Relaxed structures: Fm-3m Fe3Al(100) on I41/a BaWO4(001)

2 cells of Fe3Al(100) on 1 of BaWO4(001), with [010] along [100]; the film is strained by −2.5% and −2.5% in the plane and +2.8% along its normal. The learned potential PET-MAD placed the film on the substrate, for up to three pairs of terminations. DFT then relaxed up to 6 Å on each side of the interface, with the rest of the substrate held and the rest of the film rigid, and the same atoms of each slab alone.

The interface (8 Al, 6 Ba, 24 Fe, 24 O and 6 W atoms), relaxed in r2SCAN+rVV10:
68
Lattice="5.609 0 0 0 5.609 0 0 0 43.2" pbc="T T F"
O 4.385 2.014 6.662
O 1.208 3.602 6.662
Ba 2.805 5.607 7.582
W 5.605 2.802 7.667
O 0.81 1.493 8.601
O 4.795 4.106 8.613
O 3.533 1.507 9.738
O 2.076 4.098 9.736
Ba 0.001 0 10.724
W 2.805 2.803 10.726
O 1.509 2.088 11.723
O 4.1 3.521 11.723
O 4.1 0.717 12.864
O 1.509 4.892 12.864
W 2.804 0 13.864
Ba 0 2.804 13.864
O 2.088 1.295 14.864
O 3.521 4.314 14.864
O 4.892 1.295 16.004
O 0.717 4.314 16.004
W 0 0 17.004
Ba 2.804 2.804 17.004
O 1.295 0.717 18.004
O 4.314 4.892 18.004
O 4.314 2.088 19.144
O 1.295 3.521 19.144
W 5.603 2.815 20.129
Ba 2.742 5.508 20.217
O 0.679 1.49 21.105
O 4.867 4.102 21.1
O 1.981 4.052 22.442
Ba 5.603 0.147 23.258
W 2.532 3.088 23.893
O 3.309 1.392 24.042
O 4.091 4.016 24.221
O 0.862 2.404 24.555
Fe 3.695 1.24 25.999
Fe 0.968 3.957 26.025
Fe 3.628 4.068 26.091
Fe 0.758 1.298 26.165
Al 2.301 2.628 27.734
Fe 5.045 2.639 27.746
Fe 2.229 5.448 27.695
Al 5.071 5.397 27.655
Fe 0.847 1.224 29.192
Fe 3.67 1.206 29.215
Fe 0.858 4.038 29.217
Fe 3.663 4.069 29.212
Fe 2.26 2.633 30.721
Al 5.06 2.633 30.732
Al 2.252 5.444 30.744
Fe 5.068 5.437 30.737
Fe 0.856 1.231 32.279
Fe 3.661 1.231 32.279
Fe 0.856 4.036 32.279
Fe 3.661 4.036 32.279
Al 2.259 2.634 33.758
Fe 5.063 2.634 33.758
Fe 2.259 5.438 33.758
Al 5.063 5.438 33.758
Fe 0.856 1.231 35.236
Fe 3.661 1.231 35.236
Fe 0.856 4.036 35.236
Fe 3.661 4.036 35.236
Fe 2.259 2.634 36.715
Al 5.063 2.634 36.715
Al 2.259 5.438 36.715
Fe 5.063 5.438 36.715

The strained slab of Fm-3m Fe3Al(100) alone (8 Al and 24 Fe atoms), relaxed in r2SCAN+rVV10:
32
Lattice="5.609 0 0 0 5.609 0 0 0 24" pbc="T T F"
Fe 0.98 1.189 6.55
Fe 3.785 1.277 6.55
Fe 0.894 3.995 6.549
Fe 3.699 4.08 6.549
Al 2.338 2.638 8.134
Fe 5.14 2.635 8.123
Fe 2.335 5.441 8.123
Al 5.143 5.438 8.134
Fe 0.934 1.235 9.662
Fe 3.738 1.232 9.662
Fe 0.935 4.038 9.663
Fe 3.739 4.038 9.663
Fe 2.337 2.635 11.19
Al 5.141 2.635 11.195
Al 2.336 5.44 11.195
Fe 5.141 5.44 11.19
Fe 0.934 1.233 12.739
Fe 3.739 1.233 12.739
Fe 0.934 4.038 12.739
Fe 3.739 4.038 12.739
Al 2.337 2.636 14.218
Fe 5.141 2.636 14.218
Fe 2.337 5.44 14.218
Al 5.141 5.44 14.218
Fe 0.934 1.233 15.697
Fe 3.739 1.233 15.697
Fe 0.934 4.038 15.697
Fe 3.739 4.038 15.697
Fe 2.337 2.636 17.175
Al 5.141 2.636 17.175
Al 2.337 5.44 17.175
Fe 5.141 5.44 17.175

The interface (8 Al, 6 Ba, 24 Fe, 24 O and 6 W atoms), relaxed in r2SCAN+rVV10:
68
Lattice="5.609 0 0 0 5.609 0 0 0 43.2" pbc="T T F"
O 4.385 2.014 6.604
O 1.208 3.602 6.603
Ba 2.805 5.607 7.524
W 5.605 2.802 7.609
O 0.81 1.493 8.543
O 4.795 4.106 8.554
O 3.533 1.507 9.679
O 2.076 4.098 9.678
Ba 0.001 0 10.665
W 2.805 2.803 10.667
O 1.509 2.088 11.665
O 4.1 3.521 11.665
O 4.1 0.717 12.805
O 1.509 4.892 12.805
W 2.804 0 13.805
Ba 0 2.804 13.805
O 2.088 1.295 14.805
O 3.521 4.314 14.805
O 4.892 1.295 15.945
O 0.717 4.314 15.945
W 0 0 16.945
Ba 2.804 2.804 16.945
O 1.295 0.717 17.945
O 4.314 4.892 17.945
O 4.314 2.088 19.085
O 1.295 3.521 19.085
Ba 2.805 -0.001 20.077
W 0 2.804 20.083
O 0.736 1.512 21.072
O 4.874 4.096 21.072
O 3.615 1.554 22.179
O 1.997 4.054 22.181
W 2.807 2.803 23.173
Ba 0.001 5.608 23.201
O 1.603 1.957 24.187
O 4.012 3.648 24.186
Fe 1.42 1.419 26.333
Al 4.213 1.389 26.317
Al 1.403 4.213 26.317
Fe 4.196 4.184 26.333
Fe 0.003 5.605 27.737
Fe 0.003 2.801 27.755
Fe 2.808 2.801 27.759
Fe 2.808 5.605 27.753
Al 1.403 1.395 29.256
Fe 4.213 1.393 29.273
Fe 1.403 4.209 29.273
Al 4.213 4.206 29.256
Fe 0.003 2.801 30.818
Fe 2.808 2.801 30.816
Fe 0.003 5.605 30.822
Fe 2.808 5.605 30.82
Fe 1.405 1.398 32.38
Al 4.21 1.398 32.38
Al 1.405 4.203 32.38
Fe 4.21 4.203 32.38
Fe 0.003 2.801 33.859
Fe 2.808 2.801 33.859
Fe 0.003 5.605 33.859
Fe 2.808 5.605 33.859
Al 1.405 1.398 35.337
Fe 4.21 1.398 35.337
Fe 1.405 4.203 35.337
Al 4.21 4.203 35.337
Fe 0.003 2.801 36.816
Fe 2.808 2.801 36.816
Fe 0.003 5.605 36.816
Fe 2.808 5.605 36.816

The strained slab of Fm-3m Fe3Al(100) alone (8 Al and 24 Fe atoms), relaxed in r2SCAN+rVV10:
32
Lattice="5.609 0 0 0 5.609 0 0 0 24" pbc="T T F"
Al 4.211 1.399 6.7
Al 1.407 4.203 6.7
Fe 1.407 1.399 6.823
Fe 4.211 4.203 6.823
Fe 0.005 2.801 8.165
Fe 2.809 2.801 8.165
Fe 0.005 5.606 8.165
Fe 2.809 5.606 8.165
Al 1.407 1.399 9.671
Fe 4.211 1.399 9.665
Fe 1.407 4.203 9.665
Al 4.212 4.203 9.671
Fe 0.005 2.801 11.205
Fe 2.809 2.801 11.205
Fe 0.005 5.606 11.205
Fe 2.809 5.606 11.205
Fe 1.407 1.399 12.739
Al 4.212 1.399 12.739
Al 1.407 4.203 12.739
Fe 4.212 4.203 12.739
Fe 0.005 2.801 14.218
Fe 2.809 2.801 14.218
Fe 0.005 5.606 14.218
Fe 2.809 5.606 14.218
Al 1.407 1.399 15.697
Fe 4.212 1.399 15.697
Fe 1.407 4.203 15.697
Al 4.212 4.203 15.697
Fe 0.005 2.801 17.175
Fe 2.809 2.801 17.175
Fe 0.005 5.606 17.175
Fe 2.809 5.606 17.175
